Crystal record: SrAuAl2Ge (I4mm)

This crystal was derived from SrAuIn2Ge (I4mm; itself a constructed crystal) by replacing In by Al.

Structure relaxed by r2SCAN in the program VASP. Relaxed separately: the machine-learned potential PET-OMAD-S and BEEF-vdW (VASP).

Computing times, on virtual CPUs of a shared Intel Xeon server
Method | k-points | One run
r2SCAN (VASP) | 8×8×8 | not given
r2SCAN (GPAW) | 8×8×8 | 5.3 min on 2 CPUs
BEEF-vdW (VASP) | 8×8×8 | not given
PET-OMAD-S | n/a | under 1 s on 1 CPU
One run is the wall time to compute the 5-atom cell from scratch, at fixed geometry with those k-points, plus any analysis of its bands, orbitals and charges, which differs between methods.

BEEF-vdW is a GGA with nonlocal correlation for dispersion forces, fitted with surface chemistry in mind. The density of states is a broadened average over interpolated bands, and can be 20% or more from the value at the Fermi level itself.

The crystal is tetragonal (I4mm). Its primitive cell in fractional coordinates:
a, b, c = 4.299, 4.299, 6.412 Å; α, β, γ = 109.58°, 70.42°, 90°
Ge 0.6072 0.3928 0.7855
Sr 0.0042 0.9958 0.9915
Al 0.7518 0.7482 0.4964
Al 0.2518 0.2482 0.4964
Au 0.3722 0.6278 0.2556

Method | Formation energy (eV/atom) | Volume per atom (Å³) | Bulk modulus (GPa) | Density of states at E_F (states/eV per atom)
r2SCAN | −0.641 | 20.87 | n/a | 0.24
PET-OMAD-S | −0.610 | 20.52 | 71 | n/a
BEEF-vdW | −0.514 | 21.56 | n/a | 0.27

It has no band gap in r2SCAN. RPA@r2SCAN in the program VASP has no result, as it didn't converge within the allowed steps.

At 0 K, PET-OMAD-S finds no imaginary vibration in a supercell of 40 atoms.